Relaxed structures from a DFT study of these cases:
- a Ga vacancy near the interface of amorphous Al2O3 on amorphous InGa3Zn2O8
- a Ga vacancy with added 3 H near the interface of amorphous Al2O3 on amorphous InGa3Zn2O8

They can include metastable forms and reference structures, such as a clean host or a free molecule. Learned potentials proposed many of the starting structures, and made any amorphous part.

A periodic cell (Al52Ga29H3In10O158Zn20, charge +4), relaxed in r2SCAN:
272
Lattice="11 0 0 0 11 0 0 0 25.3497" pbc="T T T"
Ga 8.402 3.798 0.142
O 7.869 9.361 0.25
O 0.343 9.862 0.281
In 2.547 3.839 0.399
O 5.586 7.108 0.625
Zn 7.609 0.368 0.728
Zn 3.651 0.585 0.723
Ga 9.621 9.071 0.886
Ga 5.655 5.194 0.979
O 8.965 5.378 1.04
Ga 3.489 7.284 1.08
O 5.852 3.18 1.212
In 10.983 6.159 1.163
O 1.559 7.657 1.218
O 3.745 5.338 1.326
O 9.064 2.681 1.474
Zn 0.005 2.834 1.613
O 0.452 0.963 1.73
O 3.069 2.259 1.692
O 3.386 9.959 1.737
Zn 1.513 9.622 1.9
O 9.034 10.516 2.101
O 6.333 0.38 2.222
O 0.749 4.465 2.267
O 9.866 7.757 2.267
Zn 8.317 6.312 2.628
Ga 6.042 2.121 2.672
O 6.004 5.422 2.87
O 4.023 7.682 2.877
Ga 10.36 0.331 3.085
O 7.283 7.847 3.129
Zn 8.826 3.44 3.165
Zn 4.278 4.585 3.269
In 7.327 9.897 3.363
Ga 2.842 1.931 3.469
Ga 3.945 9.72 3.477
Ga 5.683 7.146 3.617
O 0.424 9.8 3.577
O 4.639 2.652 3.881
O 0.922 6.777 3.941
Ga 10.653 8.087 3.918
O 7.28 2.503 4.01
Ga 1.084 4.873 4.016
O 8.966 5.1 4.048
O 3.004 0.259 4.108
O 9.932 1.768 4.182
Zn 2.794 7.094 4.411
O 5.528 9.55 4.384
O 1.643 2.835 4.504
O 2.947 5.146 4.504
O 8.598 10.565 4.909
O 3.085 8.826 5.137
Zn 1.724 10.246 5.081
Ga 8.262 1.384 5.203
O 5.24 7.042 5.428
Ga 5.531 2.506 5.567
O 9.932 7.978 5.585
Zn 10.839 2.696 5.685
O 0.37 4.656 5.739
In 8.155 4.678 5.875
O 6.614 1.1 6.119
Ga 4.858 8.814 6.088
O 6.222 4.103 6.159
In 2.418 3.844 6.307
O 8.891 2.688 6.48
Zn 10.623 6.306 6.501
In 8.798 9.372 6.627
O 0.606 10.412 6.581
O 4.006 2.448 6.656
Zn 5.157 5.611 6.732
O 4.518 10.466 7.003
O 6.787 9.031 7.15
O 1.01 2.475 7.326
O 8.957 5.798 7.368
O 3.445 5.105 7.506
O 1.033 7.16 7.521
Ga 6.295 10.852 7.543
Zn 1.642 0.656 7.583
Ga 0.703 8.922 7.675
Zn 2.833 6.811 7.84
O 4.218 8.098 7.944
O 8.431 0.108 8.045
Ga 4.356 2.051 8.394
In 7.991 2.245 8.4
O 9.969 8.977 8.405
O 5.998 5.941 8.468
O 6.042 1.382 8.703
Ga 3.799 9.872 8.669
O 3.102 0.802 8.876
O 1.962 9.48 8.87
Ga 0.33 2.698 9.04
In 6.105 7.928 9.048
Zn 8.746 5.157 9.14
O 9.665 3.29 9.368
O 0.122 0.848 9.464
O 5.512 9.924 9.552
O 7.304 3.834 9.695
Ga 5.692 4.673 9.702
Ga 9.49 10.924 9.653
O 4.354 3.359 9.756
O 1.458 3.932 9.845
Ga 9.541 8.027 9.926
H 1.575 7.413 9.968
O 7.793 7.606 10.183
Zn 1.718 10.959 10.248
O 9.983 6.275 10.317
O 8.197 1.066 10.489
Zn 6.254 0.438 10.567
Ga 2.854 3.174 10.796
O 1.796 7.017 10.825
O 9.977 9.568 10.927
O 5.191 7.066 11.081
In 0.536 5.257 11.234
O 2.968 9.823 11.233
O 5.282 5.7 11.321
O 2.185 1.584 11.396
In 8.885 2.819 11.454
Zn 8.265 6.571 11.831
O 5.234 1.154 12.05
Ga 2.192 8.423 12.046
O 10.779 3.386 12.15
O 8.274 4.736 12.199
H 4.333 7.552 12.341
Zn 3.588 0.251 12.417
O 2.945 4.179 12.365
O 10.238 0.639 12.838
Ga 0.89 1.459 12.765
Ga 10.05 9.582 12.845
O 3.598 7.636 13.012
O 8.62 8.113 12.967
H 2.482 3.631 13.063
Zn 4.573 4.923 13.122
O 0.652 8.464 13.119
O 0.43 5.675 13.286
Ga 6.151 1.958 13.4
O 1.942 0.042 13.467
O 8.036 2.202 13.495
O 6.052 3.805 13.558
Al 7.846 4.185 13.823
Al 0.058 4.053 13.924
O 6.669 10.318 13.91
O 1.331 2.764 13.962
Ga 7.343 8.675 14.143
Al 0.635 7.095 14.294
Ga 9.373 0.957 14.628
O 9.608 10.025 14.619
O 9.453 4.069 14.669
O 7.518 5.728 14.757
Al 3.809 7.593 14.845
O 4.287 5.779 14.889
O 5.844 7.725 15.026
O 5.485 1.543 15.115
O 2.134 6.83 15.137
O 3.408 9.376 15.101
Al 2.035 10.52 15.113
Al 6.421 0.073 15.453
O 10.351 7.314 15.469
O 3.216 3.496 15.558
Al 5.918 5.87 15.604
Al 2.561 5.158 15.748
O 10.534 1.948 15.83
Al 1.565 2.568 15.776
O 0.795 4.332 15.769
Al 8.791 6.504 15.773
O 8.038 0.527 15.977
O 2.341 0.982 16.035
O 8.19 8.281 15.964
O 0.759 9.688 16.049
Al 4.742 2.853 16.137
Al 10.037 9.04 16.06
Al 9.828 3.584 16.408
O 5.854 4.225 16.447
O 5.762 9.886 16.561
Al 4.099 9.445 16.726
Al 6.544 8.259 16.788
O 8.145 2.944 17.037
O 9.029 5.229 16.982
O 4.135 7.702 16.951
O 6.741 6.443 17.183
Al 7.342 4.474 17.394
O 2.625 5.375 17.512
Al 8.059 1.297 17.557
O 4.406 2.034 17.645
O 1.626 2.608 17.748
O 3 10.261 17.703
Al 1.265 9.689 17.767
Al 2.793 1.105 17.897
O 10.236 9.151 18.049
Al 2.952 7.014 18.097
O 10.43 3.515 18.191
O 1.496 8.012 18.227
O 6.619 0.67 18.347
Al 1.317 4.371 18.315
O 9.467 0.87 18.525
O 6.964 8.591 18.476
O 0.987 0.245 18.59
Al 0.037 1.848 18.553
O 0.242 5.764 18.624
Al 9.564 5.085 18.947
Al 10.858 7.475 18.928
Al 7.357 6.881 18.956
O 7.59 4.854 19.106
O 9.112 6.914 19.084
Al 5.223 1.632 19.195
Al 9.563 10.285 19.348
Al 6.486 10.129 19.384
O 3.495 1.013 19.662
O 3.591 6.823 19.715
O 4.85 9.382 19.683
O 2.045 4.253 20.017
O 6.064 2.954 20.131
O 6.074 6.495 20.124
O 8.065 10.108 20.242
O 0.592 1.924 20.263
Al 1.11 0.173 20.48
Al 6.257 4.737 20.53
O 5.789 0.497 20.618
Al 4.994 7.85 20.638
O 2.257 9.775 20.6
O 9.878 4.703 20.665
O 0.283 7.523 20.671
Al 3.927 10.566 20.67
Al 3.072 5.516 20.757
O 10.576 10.299 20.763
Al 1.476 3.047 21.22
O 4.478 4.644 21.4
Al 6.662 1.838 21.475
Al 0.136 5.797 21.538
Al 1.855 8.203 21.537
O 6.351 8.619 21.636
O 1.896 6.301 21.82
O 8.354 2.325 21.929
O 3.704 8.146 21.907
Al 7.74 9.599 21.914
O 7.301 4.875 22.025
Al 8.957 4.155 22.106
O 1.13 0.406 22.281
O 2.818 2.447 22.258
O 0.6 4.041 22.348
O 4.041 10.923 22.49
Al 10.755 10.176 22.601
Al 4.245 3.412 22.667
O 9.226 9.053 22.716
O 5.724 2.463 22.844
O 9.895 6.023 22.773
O 7.221 0.102 22.857
O 0.959 8.828 23.041
Al 2.61 0.818 23.057
Al 8.575 1.365 23.441
Al 6.715 5.752 23.447
O 5.129 6.386 23.402
Al 9.358 7.467 23.538
Al 4.311 7.903 23.519
Al 5.497 10.809 23.54
O 10.065 0.46 23.88
O 9.394 3.683 23.866
Al 0.156 3.95 24.019
O 7.686 7.117 24.037
O 5.488 9.133 24.14
O 4.149 3.521 24.429
O 2.228 0.509 24.713
O 3 7.934 24.679
O 7.602 1.929 24.828
Al 5.779 2.59 24.766
O 6.733 4.555 24.801
Al 1.189 8.36 24.788
O 5.205 0.86 24.922
O 0.657 2.574 25.026
O 1.038 5.147 24.957
O 10.388 7.688 24.967
Al 6.679 8.189 25.067
Al 0.514 0.715 25.217

A periodic cell (Al52Ga29H3In10O158Zn20, charge +2), relaxed in r2SCAN:
272
Lattice="11 0 0 0 11 0 0 0 25.3497" pbc="T T T"
Ga 8.404 3.804 0.144
O 7.848 9.346 0.256
O 0.349 9.857 0.279
In 2.558 3.837 0.39
Zn 7.539 0.336 0.692
Zn 3.663 0.57 0.712
O 5.606 7.129 0.695
Ga 9.616 9.069 0.868
Ga 5.667 5.213 0.983
O 8.972 5.379 1.042
Ga 3.525 7.298 1.073
O 5.854 3.173 1.215
In 10.984 6.16 1.16
O 1.57 7.65 1.21
O 3.753 5.336 1.323
O 9.074 2.673 1.463
Zn 0.011 2.833 1.598
O 0.458 0.961 1.722
O 3.076 2.251 1.688
O 3.398 9.944 1.739
Zn 1.521 9.598 1.89
O 9.03 10.502 2.1
O 6.328 0.375 2.24
O 0.753 4.46 2.269
O 9.863 7.761 2.256
Zn 8.313 6.309 2.617
Ga 6.045 2.123 2.679
O 5.995 5.408 2.894
O 4.017 7.673 2.902
Ga 10.361 0.326 3.066
Zn 8.842 3.422 3.152
O 7.303 7.821 3.217
Zn 4.256 4.589 3.259
In 7.333 9.879 3.361
Ga 2.843 1.925 3.463
Ga 3.955 9.698 3.484
Ga 5.678 7.131 3.645
O 0.43 9.797 3.569
O 4.637 2.653 3.89
O 0.911 6.778 3.926
Ga 10.643 8.088 3.91
O 7.286 2.508 4.013
Ga 1.067 4.879 4.016
O 8.976 5.082 4.03
O 3.03 0.254 4.101
O 9.927 1.747 4.18
Zn 2.775 7.097 4.441
O 5.535 9.539 4.4
O 1.643 2.815 4.509
O 2.931 5.142 4.508
O 8.581 10.551 4.925
Zn 1.737 10.247 5.062
Ga 8.248 1.367 5.202
O 3.097 8.829 5.161
O 5.232 7.029 5.465
Ga 5.504 2.494 5.583
O 9.918 7.983 5.572
Zn 10.837 2.677 5.681
O 0.356 4.646 5.734
In 8.135 4.65 5.834
O 6.591 1.086 6.111
Ga 4.873 8.807 6.116
O 6.209 4.08 6.197
In 2.402 3.851 6.307
O 8.882 2.671 6.469
Zn 10.6 6.303 6.51
In 8.772 9.34 6.637
O 0.64 10.464 6.565
O 3.979 2.432 6.672
Zn 5.16 5.599 6.785
O 4.524 10.448 7.046
O 6.769 9.014 7.169
O 1.005 2.478 7.328
O 8.911 5.797 7.309
O 1.085 7.214 7.347
O 3.425 5.099 7.518
Zn 1.704 0.681 7.558
Ga 0.719 8.951 7.63
Ga 6.309 10.851 7.562
Zn 2.83 6.813 7.861
O 8.395 0.104 8.044
O 4.225 8.087 8.025
Ga 4.356 2.062 8.415
In 7.99 2.279 8.4
O 10 9.009 8.385
O 5.951 5.928 8.539
O 6.046 1.396 8.705
Ga 3.808 9.859 8.723
O 3.117 0.793 8.895
O 1.955 9.472 8.867
Ga 0.31 2.7 9.04
Zn 8.673 5.309 9.142
In 6.11 7.91 9.117
O 9.652 3.328 9.322
O 0.104 0.85 9.464
O 5.552 9.921 9.592
Ga 9.476 10.924 9.643
O 7.302 3.861 9.735
O 4.345 3.336 9.789
Ga 5.662 4.681 9.81
O 1.461 3.9 9.856
Ga 9.652 7.986 9.908
O 10.248 6.272 10.011
H 1.586 7.394 10.011
O 7.933 7.408 9.963
Zn 1.696 10.951 10.232
O 8.21 1.101 10.481
Zn 6.284 0.471 10.577
Ga 2.84 3.153 10.823
O 1.884 6.995 10.841
O 9.942 9.551 10.911
In 0.526 5.256 11.225
O 2.99 9.826 11.2
O 5.1 5.632 11.346
O 2.176 1.55 11.403
In 8.828 2.945 11.388
O 5.731 6.972 11.422
Zn 7.747 6.673 11.828
Ga 2.246 8.417 12.042
O 5.253 1.168 12.06
O 10.734 3.41 12.134
O 8.267 4.854 12.192
Zn 3.615 0.243 12.403
O 2.942 4.123 12.403
H 4.474 7.583 12.408
O 10.262 0.581 12.848
Ga 0.905 1.396 12.784
Ga 10.024 9.558 12.834
O 8.518 8.156 12.907
O 3.684 7.689 13.005
H 2.468 3.575 13.093
Zn 4.578 4.904 13.127
O 0.66 8.456 13.08
O 0.45 5.669 13.273
Ga 6.181 1.955 13.422
O 1.99 0.007 13.476
O 8.064 2.206 13.465
O 6.077 3.801 13.585
Al 7.854 4.237 13.798
O 1.3 2.736 13.948
Al 0.044 4.05 13.902
O 6.63 10.347 13.938
Ga 7.339 8.717 14.176
Al 0.638 7.096 14.269
Ga 9.354 0.955 14.609
O 9.559 10.001 14.609
O 9.443 4.097 14.662
O 7.504 5.752 14.759
O 4.291 5.788 14.885
Al 3.832 7.607 14.851
O 5.481 1.559 15.132
O 2.144 6.846 15.104
O 5.842 7.741 15.054
O 3.427 9.376 15.137
Al 2.061 10.52 15.138
O 10.342 7.322 15.432
Al 6.397 0.085 15.492
O 3.213 3.504 15.539
Al 5.912 5.883 15.619
O 0.802 4.341 15.729
Al 2.558 5.17 15.731
O 10.508 1.958 15.808
Al 1.556 2.585 15.766
Al 8.79 6.506 15.769
O 8.028 0.533 15.98
O 2.33 1.005 16.029
O 8.19 8.281 15.981
O 0.746 9.703 16.032
Al 4.732 2.868 16.147
Al 10.032 9.042 16.058
Al 9.797 3.582 16.401
O 5.837 4.241 16.464
O 5.757 9.882 16.589
Al 6.549 8.259 16.817
Al 4.1 9.429 16.78
O 8.118 2.947 17.032
O 9.014 5.228 16.971
O 4.133 7.687 16.973
O 6.738 6.445 17.196
Al 7.331 4.485 17.406
O 2.624 5.377 17.495
Al 8.043 1.301 17.565
O 4.396 2.041 17.65
O 1.617 2.627 17.741
O 2.963 10.276 17.678
Al 1.237 9.695 17.764
Al 2.778 1.113 17.898
O 10.24 9.169 18.04
Al 2.94 7.007 18.112
O 10.412 3.516 18.175
O 1.489 8.018 18.206
Al 1.317 4.39 18.321
O 6.609 0.661 18.351
O 9.466 0.888 18.513
O 6.97 8.588 18.5
O 0.973 0.262 18.581
Al 0.03 1.865 18.553
O 0.233 5.771 18.569
Al 9.572 5.1 18.939
Al 7.362 6.88 18.981
Al 10.867 7.468 18.953
O 7.594 4.857 19.113
O 9.112 6.919 19.076
Al 5.22 1.619 19.201
Al 9.57 10.307 19.341
Al 6.475 10.107 19.435
O 4.809 9.391 19.618
O 3.486 1.006 19.659
O 3.563 6.824 19.729
O 2.035 4.273 20.023
O 6.078 2.945 20.122
O 6.058 6.488 20.121
O 8.084 10.159 20.233
O 0.596 1.937 20.256
Al 1.107 0.184 20.479
Al 6.245 4.734 20.536
O 5.786 0.495 20.626
Al 5.004 7.881 20.625
O 2.229 9.777 20.584
O 9.903 4.72 20.652
O 0.302 7.524 20.668
Al 3.9 10.535 20.658
Al 3.068 5.529 20.8
O 10.571 10.329 20.761
Al 1.471 3.062 21.218
O 4.48 4.618 21.378
Al 6.675 1.837 21.47
Al 0.166 5.836 21.529
Al 1.852 8.173 21.519
O 6.359 8.671 21.556
O 8.365 2.333 21.931
O 1.921 6.272 21.904
O 3.705 8.191 21.883
Al 7.746 9.6 21.888
O 7.309 4.875 22.023
Al 8.988 4.193 22.105
O 1.127 0.417 22.284
O 2.814 2.456 22.256
O 0.572 4.018 22.352
O 4.037 10.934 22.48
Al 10.759 10.169 22.586
Al 4.25 3.412 22.659
O 9.226 9.049 22.708
O 5.732 2.465 22.841
O 9.897 6.013 22.766
O 7.23 0.101 22.857
Al 2.611 0.824 23.048
O 0.964 8.831 23.038
Al 8.58 1.367 23.437
Al 6.691 5.751 23.438
O 5.119 6.369 23.403
Al 9.351 7.459 23.526
Al 4.305 7.874 23.483
Al 5.497 10.783 23.516
O 10.066 0.455 23.884
O 9.393 3.686 23.876
Al 0.154 3.945 24.02
O 7.682 7.107 24.034
O 5.47 9.119 24.136
O 4.15 3.493 24.426
O 2.237 0.509 24.71
O 3.01 7.933 24.673
O 7.603 1.924 24.827
Al 5.787 2.583 24.761
O 6.733 4.554 24.809
Al 1.198 8.352 24.773
O 5.231 0.836 24.919
O 0.664 2.567 25.023
O 1.037 5.136 24.966
O 10.386 7.687 24.957
Al 6.655 8.17 25.054
Al 0.517 0.707 25.206

A periodic cell (Al52Ga29H3In10O158Zn20, charge +1, net moment 1 μB), relaxed in r2SCAN:
272
Lattice="11 0 0 0 11 0 0 0 25.3497" pbc="T T T"
Ga 8.362 3.83 0.152
O 7.833 9.368 0.205
O 0.29 9.871 0.239
In 2.542 3.916 0.424
Zn 7.512 0.344 0.685
Zn 3.613 0.662 0.717
O 5.631 7.162 0.687
Ga 9.581 9.088 0.844
Ga 5.571 5.241 1.044
O 8.927 5.415 1.011
Ga 3.476 7.33 1.05
O 5.819 3.227 1.244
O 3.708 5.459 1.169
In 10.953 6.171 1.159
O 1.525 7.694 1.171
O 9.104 2.71 1.439
Zn 0.049 2.836 1.596
O 0.414 0.95 1.72
O 3.009 2.296 1.688
Zn 1.471 9.659 1.843
O 3.316 10.095 1.797
O 8.988 10.543 2.055
O 6.305 0.442 2.239
O 9.831 7.771 2.213
O 0.766 4.48 2.254
Zn 8.222 6.35 2.58
Ga 6.067 2.187 2.704
O 3.962 7.772 2.848
O 6.007 5.556 2.909
Ga 10.285 0.365 3.075
Zn 8.931 3.49 3.123
O 7.305 7.925 3.199
In 7.3 9.972 3.366
Ga 2.85 2.033 3.472
O 0.365 9.81 3.516
Ga 3.883 9.822 3.517
Ga 5.631 7.346 3.598
O 0.946 6.776 3.849
Ga 10.65 8.057 3.842
O 4.66 2.639 3.936
O 7.363 2.601 3.96
Zn 4.75 4.677 4.033
Ga 1.162 4.875 4.007
O 8.961 5.163 3.979
O 2.995 0.39 4.222
O 9.974 1.831 4.194
Zn 2.784 7.149 4.449
O 5.487 9.558 4.362
O 1.674 2.95 4.519
O 3.004 5.211 4.605
O 8.639 10.665 4.831
Zn 1.6 10.246 4.962
O 3.048 8.918 5.104
Ga 8.252 1.467 5.201
O 5.148 7.112 5.416
O 9.951 8.053 5.503
Ga 5.411 2.458 5.668
Zn 10.869 2.735 5.724
O 0.361 4.738 5.733
In 8.037 4.701 5.733
O 5.965 4.258 5.814
O 6.543 1.077 5.977
Ga 4.765 8.885 6.141
In 2.338 4.044 6.428
O 8.809 2.786 6.466
Zn 10.662 6.427 6.513
In 8.793 9.398 6.517
O 0.965 10.685 6.655
O 3.902 2.474 6.77
Zn 5.049 5.769 6.818
Zn 2.501 0.85 7.034
O 6.775 9.079 6.973
O 4.437 10.573 7.033
O 8.867 5.927 7.127
O 1.206 7.396 7.218
O 1.097 2.492 7.302
Ga 6.321 10.941 7.529
O 3.404 5.231 7.634
Ga 0.898 9.127 7.646
O 8.429 0.178 7.825
O 4.273 8.211 8.019
Zn 2.741 6.896 8.313
O 10.08 9.124 8.29
In 8.138 2.384 8.534
O 6.007 6.011 8.484
O 6.114 1.586 8.592
Ga 4.42 2.249 8.576
O 3.226 0.906 8.916
Zn 8.278 5.414 8.852
In 6.315 8.029 8.897
Ga 3.886 9.952 8.869
Ga 0.331 2.758 8.966
O 1.974 9.573 9.039
O 9.754 3.627 9.242
O 5.914 10.1 9.274
Ga 9.516 10.762 9.359
O 7.217 3.949 9.535
O 10.925 1.004 9.607
O 8.175 7.234 9.743
Ga 9.88 7.957 9.835
O 4.288 3.517 9.896
Ga 5.652 4.816 9.856
Zn 1.677 0.195 10.026
O 1.341 3.855 10.055
O 0.063 6.665 10.114
O 8.247 0.973 10.287
O 2.851 6.864 10.303
Zn 6.326 0.524 10.492
H 1.895 6.907 10.533
O 9.759 9.523 10.808
O 3.756 9.811 10.843
Ga 2.767 3.224 10.961
O 5.729 7.802 11.031
In 10.587 4.977 11.136
Ga 3.915 8.036 11.259
O 2.36 1.446 11.418
O 5.748 5.671 11.488
Zn 7.578 6.859 11.669
In 9.421 1.663 11.768
O 5.475 1.173 12.05
O 8.659 5.277 12.086
O 10.619 3.186 12.196
Zn 3.907 0.097 12.293
O 10.709 0.248 12.563
O 3.311 3.922 12.571
Ga 10.091 9.379 12.742
O 8.396 8.262 12.844
Ga 1.291 1.074 12.891
Zn 4.985 4.79 13.029
O 3.336 7.88 13.008
H 2.429 8.281 13.001
O 0.541 8.325 13.124
O 0.418 5.434 13.199
H 2.881 3.493 13.333
O 6.569 3.661 13.376
O 8.283 1.473 13.523
Ga 6.438 1.807 13.474
O 2.425 10.794 13.522
Al 8.104 4.543 13.579
Al 0.05 3.842 13.857
O 1.248 2.493 14.008
Al 0.582 6.91 14.131
O 6.457 10.364 14.07
Ga 7.299 8.782 14.167
O 9.404 3.839 14.579
O 4.493 5.808 14.628
O 9.617 9.998 14.562
O 7.598 5.824 14.716
Al 3.755 7.468 14.761
Ga 9.289 0.78 14.95
O 2.112 6.63 15.05
O 5.922 7.786 15.122
O 5.556 1.636 15.168
Al 2.203 10.361 15.207
O 3.446 9.137 15.319
O 10.351 7.2 15.431
O 3.176 3.477 15.528
Al 6.276 0.073 15.642
Al 5.979 5.952 15.57
O 0.695 4.164 15.729
Al 1.529 2.442 15.807
Al 2.342 5.031 15.775
Al 8.751 6.539 15.898
Al 10.106 8.951 15.946
O 2.375 0.91 16.034
O 10.496 1.81 15.983
O 8.278 8.351 16.009
O 0.772 9.651 16.037
O 7.944 0.352 16.183
Al 4.72 2.895 16.172
Al 9.794 3.502 16.381
O 5.829 4.294 16.427
O 5.694 9.834 16.722
Al 6.653 8.304 16.834
O 9.034 5.115 16.93
Al 4.103 9.193 16.969
O 8.09 2.852 17.057
O 6.922 6.455 17.129
O 4.189 7.452 17.089
Al 7.341 4.417 17.367
O 2.543 5.237 17.514
Al 7.983 1.241 17.699
O 4.385 2.026 17.663
O 1.61 2.539 17.744
O 2.933 10.183 17.682
Al 1.21 9.605 17.787
Al 2.777 1.021 17.902
Al 2.913 6.847 18.14
O 10.292 9.096 18.094
O 10.407 3.448 18.195
O 1.504 7.915 18.194
O 6.548 0.606 18.446
Al 1.263 4.274 18.392
Al 0.005 1.776 18.521
O 6.991 8.536 18.55
O 0.961 0.195 18.578
O 9.447 0.826 18.562
O 0.222 5.695 18.595
Al 9.559 5.026 18.933
Al 10.864 7.404 18.945
Al 7.359 6.816 18.977
O 9.108 6.843 19.035
O 7.562 4.799 19.084
Al 5.179 1.558 19.233
Al 9.567 10.234 19.357
O 4.728 9.32 19.554
Al 6.438 9.992 19.557
O 3.455 0.939 19.657
O 3.521 6.725 19.767
O 2.003 4.207 20.07
O 6.029 6.428 20.097
O 0.572 1.888 20.235
O 6.048 2.876 20.155
O 8.086 10.185 20.262
Al 1.085 0.142 20.472
Al 6.209 4.672 20.54
Al 4.948 7.813 20.578
O 2.193 9.732 20.585
O 5.704 0.418 20.68
O 9.864 4.681 20.656
O 0.278 7.465 20.668
Al 3.873 10.466 20.674
O 10.564 10.277 20.774
Al 3.027 5.462 20.861
Al 1.421 2.989 21.245
O 4.455 4.564 21.404
O 6.346 8.729 21.376
Al 6.646 1.752 21.506
Al 0.136 5.789 21.54
Al 1.814 8.139 21.522
O 8.328 2.328 21.917
O 1.888 6.24 21.943
O 3.686 8.187 21.856
Al 7.721 9.617 21.904
O 7.266 4.859 22.023
Al 8.937 4.17 22.1
O 1.094 0.406 22.277
O 2.783 2.412 22.264
O 0.535 3.98 22.357
O 3.985 10.894 22.508
Al 10.724 10.165 22.591
Al 4.219 3.354 22.676
O 9.189 9.038 22.714
O 7.194 0.131 22.845
O 9.858 5.973 22.77
O 5.698 2.415 22.861
O 0.926 8.819 23.022
Al 2.569 0.791 23.063
Al 6.643 5.737 23.443
O 5.093 6.402 23.351
Al 8.585 1.45 23.463
Al 9.327 7.437 23.516
Al 4.282 7.905 23.468
Al 5.462 10.825 23.53
O 10.034 0.473 23.871
O 9.349 3.619 23.864
Al 0.114 3.926 24.027
O 7.65 7.104 23.991
O 5.495 9.129 24.063
O 4.107 3.467 24.433
O 2.19 0.489 24.718
O 2.995 8.019 24.657
O 7.565 1.94 24.848
Al 5.758 2.613 24.79
O 6.68 4.549 24.805
Al 1.162 8.367 24.761
O 5.203 0.851 24.948
O 10.357 7.686 24.936
O 0.64 2.56 25.014
O 0.974 5.14 24.953
Al 6.651 8.178 25.027
Al 0.472 0.719 25.203
